Relaxed surfaces of Sc7Zr11B34HgBi (P3m1)

Miller indices refer to the conventional cell with roughly a = 3.2 Å, c = 68.1 Å. A slab's termination, or an adsorbate's site, needn't be the most stable one. Unless it was free, the lattice is the bulk crystal's, which may come from another functional.

A (10-13) slab (136 B, 4 Bi, 4 Hg, 28 Sc and 44 Zr atoms), relaxed in r2SCAN with the first 132 atoms held:
216
Lattice="3.1692 0 0 1.5846 68.5935 0 0 0 30.1607" pbc="T T F"
B 3.169 13.895 11.73
Zr 3.169 29.938 11.826
B 3.169 60.289 11.81
B 3.169 45.964 11.921
Zr 1.585 8.524 12.002
B 1.585 38.84 11.981
B 1.585 24.548 12.096
Sc 1.585 54.883 12.078
B 3.169 17.425 12.156
B 3.169 3.127 12.271
Sc 3.169 33.459 12.252
B 3.169 49.495 12.348
Sc 1.585 12.045 12.427
B 1.585 42.369 12.408
B 1.585 28.077 12.523
Zr 1.585 58.401 12.503
B 3.169 20.954 12.583
B 3.169 6.666 12.699
Zr 3.169 36.98 12.678
B 1.585 45.855 12.829
B 3.169 53.024 12.775
Zr 1.585 15.563 12.853
B 1.585 31.606 12.95
Sc 1.585 61.817 12.916
B 3.169 24.438 13.004
B 3.169 10.191 13.125
Zr 3.169 40.481 13.101
B 1.585 3.003 13.177
B 3.169 56.512 13.196
Zr 1.585 19.065 13.276
B 1.585 49.385 13.256
B 3.169 27.967 13.431
B 1.585 35.091 13.371
B 3.169 13.676 13.546
Sc 3.169 44.004 13.527
B 1.585 6.554 13.607
B 3.169 60.06 13.625
Sc 1.585 22.586 13.702
B 1.585 52.914 13.683
B 1.585 38.621 13.798
Sc 3.169 1.258 13.888
B 3.169 31.496 13.858
B 1.585 10.08 14.033
B 3.169 17.205 13.973
Zr 3.169 47.524 13.953
Zr 1.585 26.107 14.128
B 1.585 56.403 14.105
Hg 3.169 64.111 14.115
B 1.585 42.15 14.224
Zr 3.169 4.685 14.302
B 3.169 34.981 14.279
B 3.169 20.734 14.4
Zr 3.169 51.025 14.376
B 1.585 13.566 14.454
B 1.585 59.96 14.535
Bi 3.169 67.18 14.486
Zr 1.585 29.608 14.551
B 1.585 45.635 14.646
Zr 3.169 8.195 14.727
B 3.169 38.511 14.706
B 3.169 24.218 14.821
Sc 3.169 54.554 14.803
B 1.585 17.096 14.881
B 1.585 2.797 14.995
Sc 1.585 33.129 14.977
B 3.169 42.04 15.133
B 1.585 49.166 15.073
Sc 3.169 11.715 15.152
B 3.169 27.748 15.248
Zr 3.169 58.072 15.228
B 1.585 20.624 15.308
B 1.585 6.337 15.423
Zr 1.585 36.65 15.403
B 1.585 52.695 15.499
Zr 3.169 15.234 15.578
B 3.169 45.525 15.554
Sc 3.169 61.488 15.641
B 1.585 24.109 15.729
B 3.169 31.277 15.674
B 1.585 9.861 15.85
Zr 1.585 40.152 15.826
B 3.169 2.673 15.902
B 1.585 56.183 15.921
Zr 3.169 18.736 16.001
B 3.169 49.056 15.981
B 3.169 34.762 16.096
B 1.585 27.638 16.156
B 3.169 6.224 16.331
B 1.585 13.346 16.271
Sc 1.585 43.674 16.252
Sc 3.169 22.257 16.427
B 3.169 52.584 16.408
B 1.585 59.73 16.35
B 3.169 38.291 16.523
Sc 1.585 0.929 16.613
B 1.585 31.167 16.583
B 1.585 16.876 16.698
Zr 1.585 47.195 16.678
B 3.169 9.75 16.758
B 3.169 56.073 16.83
Hg 1.585 63.782 16.84
Zr 3.169 25.777 16.852
B 3.169 41.82 16.949
Zr 1.585 4.356 17.027
B 1.585 34.652 17.004
B 1.585 20.404 17.124
Zr 1.585 50.696 17.101
B 3.169 13.236 17.179
Bi 1.585 66.851 17.211
Zr 3.169 29.279 17.276
B 3.169 59.63 17.26
B 1.585 38.181 17.431
B 3.169 45.306 17.371
Zr 1.585 7.865 17.451
B 1.585 23.889 17.546
Sc 1.585 54.225 17.528
B 3.169 16.766 17.606
B 3.169 2.468 17.72
Sc 3.169 32.8 17.702
B 3.169 48.836 17.798
Sc 1.585 11.386 17.877
B 1.585 41.71 17.857
B 3.169 20.295 18.033
B 1.585 27.418 17.972
Zr 1.585 57.742 17.953
B 3.169 6.007 18.148
Zr 3.169 36.321 18.127
B 3.169 52.365 18.224
Zr 1.585 14.905 18.302
B 1.585 45.196 18.279
Sc 1.585 61.158 18.366
B 3.169 23.779 18.454
B 1.585 32.201 7.885
B 3.169 10.774 8.062
B 3.169 32.136 8.34
B 1.585 10.714 8.516
B 1.585 39.165 8.677
Zr 1.585 30.145 9.117
B 1.585 42.814 9.149
B 3.169 39.089 9.174
Zr 3.169 8.72 9.294
B 3.169 21.343 9.338
Sc 1.585 33.829 9.59
B 3.169 42.764 9.636
Sc 3.169 12.416 9.751
B 1.585 21.28 9.808
B 3.169 28.473 9.894
Zr 1.585 37.229 10.004
B 1.585 7.055 10.073
Zr 3.169 15.865 10.224
B 3.169 31.914 10.219
B 1.585 10.503 10.394
Zr 1.585 40.795 10.365
B 1.585 53.27 10.401
Zr 3.169 19.347 10.583
B 1.585 28.256 10.657
B 3.169 35.395 10.713
B 3.169 6.828 10.841
B 1.585 14.029 10.862
Sc 1.585 44.409 10.862
B 3.169 53.215 10.886
Sc 3.169 22.976 11.027
B 1.585 31.798 11.116
B 3.169 38.914 11.066
B 3.169 10.385 11.289
B 1.585 17.495 11.267
Zr 1.585 47.829 11.323
B 1.585 60.334 11.26
Zr 3.169 26.453 11.434
B 3.169 42.505 11.51
Zr 1.585 4.934 11.58
B 1.585 35.301 11.584
B 1.585 21.065 11.681
Zr 1.585 51.309 11.679
Zr 3.169 39.844 18.456
B 1.585 2.343 18.626
Zr 1.585 18.464 18.685
B 1.585 48.764 18.713
B 3.169 55.86 18.653
B 3.169 27.23 18.768
B 1.585 34.437 18.902
Sc 3.169 43.271 18.916
B 1.585 5.759 18.961
B 3.169 12.985 19.074
Sc 1.585 21.882 19.104
B 1.585 52.272 19.079
B 3.169 59.419 19.084
Sc 3.169 0.526 19.34
B 3.169 34.375 19.397
Zr 3.169 46.885 19.417
B 3.169 16.605 19.503
B 1.585 55.747 19.549
B 1.585 12.951 19.583
Zr 1.585 25.567 19.552
Hg 3.169 63.448 19.619
Zr 3.169 4.059 19.748
Zr 3.169 50.441 19.783
B 1.585 16.522 20.003
B 1.585 59.352 19.968
B 1.585 44.915 20.145
Sc 3.169 53.85 20.193
B 3.169 23.58 20.336
B 1.585 2.135 20.43
Bi 3.169 66.489 20.401
B 3.169 44.864 20.631
B 1.585 48.585 20.61
Zr 3.169 57.459 20.634
B 1.585 23.519 20.794
B 3.169 48.508 21.11
Sc 3.169 60.841 21.095
B 3.169 1.935 21.191
B 1.585 55.533 21.425
B 3.169 55.477 21.894
Sc 1.585 0.614 22.306
Hg 1.585 63.144 22.526
Bi 1.585 66.682 23.486

A (01-14) slab (136 B, 4 Bi, 4 Hg, 28 Sc and 44 Zr atoms), relaxed in r2SCAN with the first 124 atoms held:
216
Lattice="3.1692 0 0 0 68.9768 0 0 0 29.5641" pbc="T T F"
Sc 0 55.78 11.736
B 0 32.486 11.784
Zr 1.585 37.866 11.843
B 1.585 61.182 11.791
B 1.585 14.546 11.896
B 0 43.262 11.9
Sc 1.585 2.125 12.045
Zr 0 19.942 11.953
B 1.585 25.322 12.013
B 0 7.43 12.117
B 1.585 46.874 12.245
B 0 28.977 12.35
Zr 0 52.271 12.301
Sc 1.585 34.365 12.408
B 1.585 57.654 12.36
B 1.585 11.08 12.455
Zr 0 16.46 12.515
B 0 39.753 12.466
B 1.585 21.856 12.571
B 0 3.91 12.684
B 0 61.337 12.693
B 1.585 43.408 12.803
B 0 25.467 12.916
Zr 0 48.789 12.863
B 1.585 54.186 12.919
B 1.585 7.573 13.021
Zr 1.585 30.863 12.973
B 0 36.243 13.032
Sc 0 12.961 13.079
B 1.585 18.348 13.137
B 0 57.8 13.263
Sc 1.585 63.112 13.334
B 1.585 39.898 13.369
Sc 0 45.288 13.427
Bi 0 68.7 13.359
B 0 22.002 13.474
Zr 1.585 27.381 13.534
B 1.585 50.676 13.485
B 1.585 4.042 13.59
Zr 0 9.46 13.643
B 0 32.778 13.591
B 1.585 14.837 13.703
B 0 54.331 13.823
B 1.585 36.389 13.935
Zr 1.585 59.715 13.881
Hg 0 65.648 13.851
B 0 18.493 14.04
Zr 0 41.785 13.992
Sc 1.585 23.881 14.098
B 1.585 47.165 14.051
Zr 0 5.97 14.206
B 0 29.268 14.156
B 1.585 11.372 14.261
B 0 50.822 14.388
Sc 1.585 56.217 14.445
B 1.585 32.923 14.494
B 0 61.619 14.501
B 0 14.983 14.606
Zr 0 38.303 14.553
B 1.585 43.699 14.61
Zr 1.585 20.379 14.663
B 0 25.758 14.722
Sc 0 2.562 14.755
B 1.585 7.867 14.827
B 0 47.311 14.954
Zr 1.585 52.708 15.011
B 1.585 29.414 15.06
Sc 0 34.802 15.118
B 0 58.091 15.07
B 0 11.517 15.165
Zr 1.585 16.897 15.224
B 1.585 40.19 15.176
B 0 22.293 15.281
B 1.585 4.347 15.394
B 1.585 61.774 15.403
B 0 43.845 15.513
B 1.585 25.904 15.625
Zr 1.585 49.226 15.572
B 0 54.622 15.629
B 0 8.01 15.73
Zr 0 31.3 15.682
B 1.585 36.68 15.742
Sc 1.585 13.398 15.788
B 0 18.784 15.847
B 1.585 58.237 15.973
Sc 0 63.549 16.043
Bi 1.585 0.16 16.069
B 0 40.335 16.079
Sc 1.585 45.725 16.137
B 1.585 22.439 16.184
Zr 0 27.818 16.244
B 0 51.113 16.195
B 0 4.479 16.3
B 1.585 33.215 16.3
Zr 1.585 9.897 16.353
B 0 15.274 16.412
B 1.585 54.768 16.532
B 0 36.825 16.645
Zr 0 60.152 16.591
Hg 1.585 66.085 16.561
B 1.585 18.93 16.75
Zr 1.585 42.222 16.701
Sc 0 24.317 16.808
B 0 47.602 16.761
Zr 1.585 6.407 16.915
B 1.585 29.705 16.866
B 0 11.809 16.971
B 1.585 51.258 17.098
B 0 33.36 17.203
Sc 0 56.653 17.155
B 1.585 62.056 17.211
B 1.585 15.42 17.316
Zr 1.585 38.74 17.263
B 0 44.136 17.32
Zr 0 20.816 17.372
B 1.585 26.195 17.432
Sc 1.585 2.999 17.465
B 0 8.304 17.536
B 1.585 47.748 17.664
Zr 0 53.144 17.721
B 0 29.851 17.769
Sc 1.585 35.239 17.827
B 1.585 58.528 17.779
B 1.585 11.953 17.875
B 1.585 53.419 7.891
B 0 53.481 8.345
Sc 1.585 55.524 9.027
B 1.585 10.642 9.193
B 1.585 42.902 9.57
Zr 1.585 51.803 9.628
B 1.585 7.065 9.721
B 0 10.733 9.675
B 0 57.171 9.843
Zr 1.585 16.082 9.878
B 0 42.968 10.041
B 0 7.152 10.234
B 0 21.538 10.217
Zr 1.585 48.349 10.249
B 0 53.77 10.206
B 1.585 3.537 10.295
Sc 1.585 12.645 10.399
B 0 17.772 10.499
B 1.585 57.412 10.553
B 1.585 21.602 10.692
B 0 3.597 10.802
Sc 1.585 44.921 10.753
B 0 50.211 10.798
Zr 1.585 9.066 10.932
Zr 0 27.02 10.912
B 0 14.457 11.031
B 1.585 53.892 11.092
B 1.585 32.402 11.246
Zr 0 59.372 11.161
B 1.585 18.025 11.284
Zr 1.585 41.321 11.315
Sc 0 23.54 11.424
B 0 46.769 11.372
Zr 1.585 5.53 11.495
B 1.585 28.704 11.539
B 0 10.994 11.555
B 1.585 50.365 11.675
B 0 40.652 17.905
Zr 0 17.399 17.961
B 1.585 22.68 17.984
B 0 4.826 18.119
B 0 62.213 18.111
B 1.585 44.274 18.164
B 0 26.32 18.331
Zr 1.585 31.745 18.324
Zr 0 49.666 18.293
B 1.585 8.45 18.417
Sc 0 13.75 18.457
B 0 37.093 18.461
B 1.585 19.269 18.614
B 0 58.824 18.575
Sc 1.585 64.033 18.733
B 1.585 40.809 18.797
Sc 0 46.069 18.797
B 0 22.822 18.852
B 1.585 4.956 18.991
Zr 0 10.317 18.981
Zr 1.585 28.314 18.979
B 0 33.599 18.99
B 1.585 51.602 18.993
Bi 0 0.686 19.172
B 1.585 15.69 19.189
Zr 1.585 60.524 19.3
B 0 19.528 19.398
B 1.585 37.209 19.356
Zr 0 42.714 19.359
Zr 0 6.884 19.546
Sc 1.585 24.641 19.467
B 1.585 47.976 19.538
B 0 51.658 19.508
Hg 0 66.512 19.454
B 0 30.197 19.603
B 0 15.752 19.66
B 1.585 33.731 19.854
B 0 62.502 19.896
Zr 1.585 21.211 20.015
Zr 0 39.178 19.985
B 0 48.062 20.023
B 0 26.59 20.206
Sc 0 3.614 20.306
B 1.585 30.459 20.375
Sc 0 35.542 20.492
B 1.585 26.65 20.673
B 1.585 41.149 20.666
B 1.585 62.739 20.66
Zr 0 32.129 21.004
B 1.585 37.468 21.227
B 0 41.21 21.163
B 0 37.556 21.703
Sc 0 64.074 21.666
Bi 1.585 1.679 22.172
Hg 1.585 66.606 22.368

A (01-18) slab (136 B, 4 Bi, 4 Hg, 28 Sc and 44 Zr atoms), relaxed in r2SCAN with the first 128 atoms held:
216
Lattice="3.1692 0 0 0 71.5499 0 0 0 29.6019" pbc="T T F"
Sc 1.585 15.022 11.743
Sc 0 59.67 11.766
B 1.585 20.636 11.855
B 0 35.53 11.859
B 0 65.308 11.87
Zr 0 41.137 11.974
B 0 16.971 12.076
B 0 46.76 12.083
B 1.585 61.617 12.099
Zr 0 22.594 12.185
Sc 1.585 67.159 12.235
B 0 28.201 12.3
B 1.585 43.096 12.303
Sc 0 4.154 12.363
Sc 1.585 48.713 12.415
Hg 0 69.745 12.362
B 0 9.687 12.502
B 1.585 24.58 12.506
B 1.585 54.328 12.527
Zr 1.585 30.187 12.621
B 1.585 6.016 12.724
B 1.585 35.81 12.73
B 0 50.663 12.747
Zr 1.585 11.647 12.831
B 1.585 17.251 12.947
Zr 0 56.287 12.857
B 0 32.146 12.95
B 0 61.898 12.97
Sc 0 37.762 13.062
B 0 13.63 13.153
B 0 43.377 13.174
B 1.585 58.273 13.177
Zr 0 19.237 13.268
Zr 1.585 63.884 13.291
B 0 24.861 13.377
B 1.585 39.713 13.394
Zr 1.585 45.336 13.504
B 0 6.283 13.6
B 1.585 21.197 13.597
B 1.585 50.944 13.618
B 0 65.861 13.615
Sc 1.585 26.812 13.709
B 1.585 32.427 13.821
B 0 47.322 13.825
Zr 1.585 8.282 13.916
Zr 0 52.93 13.939
Bi 1.585 1.979 14.026
B 1.585 13.91 14.024
B 0 28.763 14.041
B 0 58.554 14.048
B 0 10.251 14.243
Zr 0 34.386 14.151
B 0 39.993 14.265
B 1.585 54.89 14.268
Sc 0 15.864 14.355
Sc 1.585 60.512 14.378
B 0 21.478 14.468
B 1.585 36.372 14.472
B 1.585 66.151 14.483
Zr 1.585 41.979 14.586
B 1.585 17.813 14.688
B 1.585 47.602 14.696
B 0 62.459 14.711
Zr 1.585 23.437 14.797
Sc 0 68.002 14.847
B 1.585 29.044 14.912
B 0 43.939 14.916
Sc 1.585 4.997 14.976
Sc 0 49.556 15.027
Hg 1.585 70.587 14.975
B 1.585 10.529 15.114
B 0 25.422 15.118
B 0 55.171 15.139
Zr 0 31.029 15.233
B 0 6.858 15.337
B 0 36.652 15.342
Zr 0 12.489 15.444
B 1.585 51.505 15.36
Zr 1.585 57.129 15.469
B 0 18.094 15.559
B 1.585 32.989 15.563
B 1.585 62.74 15.582
Sc 1.585 38.604 15.675
B 1.585 14.473 15.765
B 1.585 44.219 15.786
B 0 59.115 15.79
Zr 1.585 20.079 15.88
Zr 0 64.727 15.903
B 1.585 25.703 15.989
B 0 40.555 16.007
Zr 0 46.178 16.116
B 1.585 7.125 16.212
B 0 22.039 16.209
B 0 51.786 16.23
B 1.585 66.703 16.227
Sc 0 27.654 16.321
B 0 33.269 16.433
B 1.585 48.164 16.437
Zr 0 9.124 16.528
Bi 0 2.821 16.638
B 0 14.752 16.636
Zr 1.585 53.773 16.551
B 1.585 29.605 16.654
B 1.585 59.396 16.661
Zr 1.585 35.228 16.763
B 1.585 11.093 16.855
B 1.585 40.836 16.877
B 0 55.732 16.881
Sc 1.585 16.706 16.968
Sc 0 61.354 16.99
B 1.585 22.32 17.08
B 0 37.214 17.084
B 0 66.993 17.095
Zr 0 42.822 17.198
B 0 18.655 17.3
B 0 48.445 17.308
B 1.585 63.302 17.324
Zr 0 24.279 17.41
B 0 29.886 17.524
B 1.585 44.781 17.528
Sc 1.585 68.844 17.459
Sc 0 5.839 17.588
Sc 1.585 50.398 17.639
Hg 0 71.429 17.587
B 0 11.372 17.726
B 1.585 26.264 17.731
Zr 1.585 31.871 17.845
B 1.585 56.013 17.751
B 1.585 4.519 7.817
Zr 0 17.637 8.129
B 0 4.642 8.273
B 0 12.148 8.275
B 1.585 19.397 8.495
Zr 1.585 6.715 8.695
B 1.585 12.28 8.727
B 0 8.48 9.166
Sc 0 14.322 9.158
B 0 19.79 9.194
B 1.585 16.211 9.513
Zr 1.585 21.781 9.563
Sc 1.585 3.256 9.735
B 1.585 8.825 9.881
B 0 23.583 10.01
B 0 5.176 10.103
Zr 0 29.398 10.075
Zr 0 10.764 10.208
B 0 16.477 10.343
B 1.585 31.185 10.426
B 1.585 12.823 10.538
Zr 1.585 18.407 10.714
B 1.585 23.981 10.746
Bi 0 0.934 10.917
B 0 57.527 10.875
B 1.585 5.46 10.964
B 0 20.372 10.975
Sc 0 25.961 11.077
B 0 31.584 11.13
B 1.585 57.677 11.346
B 1.585 65.126 11.342
Zr 0 7.416 11.351
B 0 13.085 11.402
Zr 1.585 52.166 11.403
B 1.585 27.939 11.457
Zr 1.585 33.608 11.521
B 1.585 9.395 11.64
B 1.585 46.584 11.562
B 0 53.929 11.768
B 1.585 18.835 17.822
B 1.585 37.452 17.941
Zr 1.585 13.229 17.992
B 0 52.343 17.985
Zr 0 57.992 18.019
B 0 33.868 18.211
Sc 0 39.455 18.232
B 0 63.568 18.196
B 0 26.595 18.408
B 0 45.072 18.39
B 1.585 59.95 18.407
Zr 1.585 65.576 18.46
B 1.585 41.388 18.637
Zr 1.585 47.023 18.659
B 1.585 52.608 18.847
B 1.585 34.242 18.942
B 0 67.518 18.869
Sc 1.585 28.307 18.97
B 0 48.955 19.039
Zr 0 54.689 19.187
B 0 60.22 19.237
B 0 30.399 19.341
Zr 0 36.031 19.378
B 0 41.644 19.494
B 1.585 56.656 19.521
Bi 1.585 4.02 19.619
Sc 1.585 62.206 19.607
B 1.585 38.013 19.678
B 1.585 67.832 19.686
B 1.585 30.527 19.796
Zr 1.585 43.731 19.831
B 1.585 49.223 19.87
B 0 64.177 19.934
Sc 0 69.669 20.109
B 0 45.683 20.155
Sc 0 51.117 20.218
B 0 57.037 20.241
Hg 1.585 0.79 20.348
B 0 38.366 20.336
Zr 1.585 58.794 20.608
B 1.585 53.159 20.656
B 1.585 64.576 20.651
Sc 1.585 40.078 20.902
B 1.585 46.065 20.877
B 0 53.288 21.108
Zr 0 66.317 21.053
B 0 42.18 21.302
Zr 0 47.806 21.25
B 1.585 42.305 21.747

A (10-10) slab (136 B, 4 Bi, 4 Hg, 28 Sc and 44 Zr atoms), relaxed in r2SCAN with the first 108 atoms held:
216
Lattice="3.1692 0 0 0 68.0975 0 0 0 26.8935" pbc="T T F"
B 1.585 4.241 11.16
B 1.585 7.818 11.16
B 1.585 11.37 11.16
B 1.585 14.881 11.16
B 1.585 18.437 11.16
B 1.585 21.991 11.16
B 1.585 25.501 11.16
B 1.585 29.056 11.16
B 1.585 32.611 11.16
B 1.585 36.121 11.16
B 1.585 39.676 11.16
B 1.585 43.231 11.16
B 1.585 46.742 11.16
B 1.585 50.298 11.16
B 1.585 53.852 11.16
B 1.585 57.367 11.16
B 1.585 60.949 11.16
Sc 0 2.595 12.074
Zr 0 6.047 12.074
Zr 0 9.582 12.074
Sc 0 13.128 12.074
Zr 0 16.672 12.074
Zr 0 20.2 12.074
Sc 0 23.746 12.074
Zr 0 27.292 12.074
Zr 0 30.819 12.074
Sc 0 34.366 12.074
Zr 0 37.913 12.074
Zr 0 41.44 12.074
Sc 0 44.988 12.074
Zr 0 48.534 12.074
Zr 0 52.061 12.074
Sc 0 55.615 12.074
Zr 0 59.158 12.074
Sc 0 62.6 12.074
Bi 1.585 0.015 12.989
B 1.585 4.256 12.989
B 1.585 7.821 12.989
B 1.585 11.371 12.989
B 1.585 14.881 12.989
B 1.585 18.437 12.989
B 1.585 21.991 12.989
B 1.585 25.501 12.989
B 1.585 29.056 12.989
B 1.585 32.611 12.989
B 1.585 36.121 12.989
B 1.585 39.676 12.989
B 1.585 43.231 12.989
B 1.585 46.742 12.989
B 1.585 50.298 12.989
B 1.585 53.853 12.989
B 1.585 57.366 12.989
B 1.585 60.94 12.989
Hg 1.585 65.021 12.989
B 0 4.241 13.904
B 0 7.818 13.904
B 0 11.37 13.904
B 0 14.881 13.904
B 0 18.437 13.904
B 0 21.991 13.904
B 0 25.501 13.904
B 0 29.056 13.904
B 0 32.611 13.904
B 0 36.121 13.904
B 0 39.676 13.904
B 0 43.231 13.904
B 0 46.742 13.904
B 0 50.298 13.904
B 0 53.852 13.904
B 0 57.367 13.904
B 0 60.949 13.904
Sc 1.585 2.595 14.819
Zr 1.585 6.047 14.819
Zr 1.585 9.582 14.819
Sc 1.585 13.128 14.819
Zr 1.585 16.672 14.819
Zr 1.585 20.2 14.819
Sc 1.585 23.746 14.819
Zr 1.585 27.292 14.819
Zr 1.585 30.819 14.819
Sc 1.585 34.366 14.819
Zr 1.585 37.913 14.819
Zr 1.585 41.44 14.819
Sc 1.585 44.988 14.819
Zr 1.585 48.534 14.819
Zr 1.585 52.061 14.819
Sc 1.585 55.615 14.819
Zr 1.585 59.158 14.819
Sc 1.585 62.6 14.819
Bi 0 0.015 15.734
B 0 4.256 15.734
B 0 7.821 15.734
B 0 11.371 15.734
B 0 14.881 15.734
B 0 18.437 15.734
B 0 21.991 15.734
B 0 25.501 15.734
B 0 29.056 15.734
B 0 32.611 15.734
B 0 36.121 15.734
B 0 39.676 15.734
B 0 43.231 15.734
B 0 46.742 15.734
B 0 50.298 15.734
B 0 53.853 15.734
B 0 57.366 15.734
B 0 60.94 15.734
Hg 0 65.021 15.734
B 1.585 7.82 7.826
B 1.585 39.614 7.836
B 1.585 4.198 7.866
B 1.585 11.455 7.873
B 1.585 21.997 7.892
B 1.585 32.607 7.892
B 1.585 43.297 7.876
B 1.585 53.855 7.893
B 1.585 60.906 7.878
B 0 7.824 8.343
B 0 39.597 8.339
B 0 4.178 8.359
B 0 11.464 8.363
B 0 21.989 8.367
B 0 32.602 8.366
B 0 43.306 8.363
B 0 53.846 8.366
B 0 60.906 8.363
Zr 1.585 6.021 9.332
Zr 1.585 9.615 9.332
Zr 1.585 41.431 9.319
Sc 1.585 62.642 9.341
Sc 1.585 2.459 9.356
Sc 1.585 13.233 9.385
Zr 1.585 16.666 9.428
Zr 1.585 20.164 9.366
Sc 1.585 23.809 9.375
Zr 1.585 27.278 9.428
Zr 1.585 30.774 9.366
Sc 1.585 34.42 9.38
Zr 1.585 37.849 9.381
Sc 1.585 45.083 9.386
Zr 1.585 48.525 9.428
Zr 1.585 52.02 9.366
Sc 1.585 55.668 9.381
Zr 1.585 59.106 9.378
Bi 0 68.029 9.691
Hg 0 65.061 10.052
B 0 4.205 10.247
B 0 7.82 10.246
B 0 39.644 10.242
B 0 60.941 10.246
B 0 11.42 10.256
B 0 14.928 10.288
B 0 18.406 10.269
B 0 21.999 10.251
B 0 25.535 10.281
B 0 29.019 10.269
B 0 32.613 10.25
B 0 36.113 10.299
B 0 43.267 10.253
B 0 46.783 10.286
B 0 50.265 10.269
B 0 53.859 10.251
B 0 57.362 10.297
B 1.585 4.256 16.631
B 1.585 7.811 16.63
B 1.585 11.316 16.61
B 1.585 14.843 16.641
B 1.585 21.991 16.589
B 1.585 25.47 16.642
B 1.585 32.619 16.595
B 1.585 36.119 16.644
B 1.585 39.71 16.624
B 1.585 43.191 16.607
B 1.585 46.707 16.641
B 1.585 53.86 16.594
B 1.585 57.367 16.64
B 1.585 60.998 16.622
B 1.585 18.466 16.651
B 1.585 29.09 16.651
B 1.585 50.331 16.651
Zr 0 6.064 17.479
Zr 0 9.565 17.479
Sc 0 13.023 17.512
Zr 0 20.258 17.514
Sc 0 23.66 17.503
Zr 0 30.884 17.513
Sc 0 34.312 17.513
Zr 0 37.957 17.528
Zr 0 41.449 17.466
Sc 0 44.891 17.507
Zr 0 52.125 17.513
Sc 0 55.561 17.509
Zr 0 59.193 17.513
Sc 0 2.636 17.639
Zr 0 16.679 17.574
Zr 0 27.308 17.574
Zr 0 48.544 17.574
Sc 0 62.609 17.564
B 1.585 14.804 18.531
B 1.585 25.433 18.533
B 1.585 36.13 18.528
B 1.585 46.668 18.53
B 1.585 57.379 18.531
B 1.585 18.512 18.554
B 1.585 29.137 18.555
B 1.585 50.378 18.555
Hg 1.585 65.052 18.661
Bi 1.585 0.277 18.948
B 0 14.814 19.018
B 0 25.444 19.021
B 0 36.124 19.002
B 0 46.677 19.017
B 0 57.379 19.001
B 0 18.495 19.057
B 0 29.122 19.059
B 0 50.36 19.058
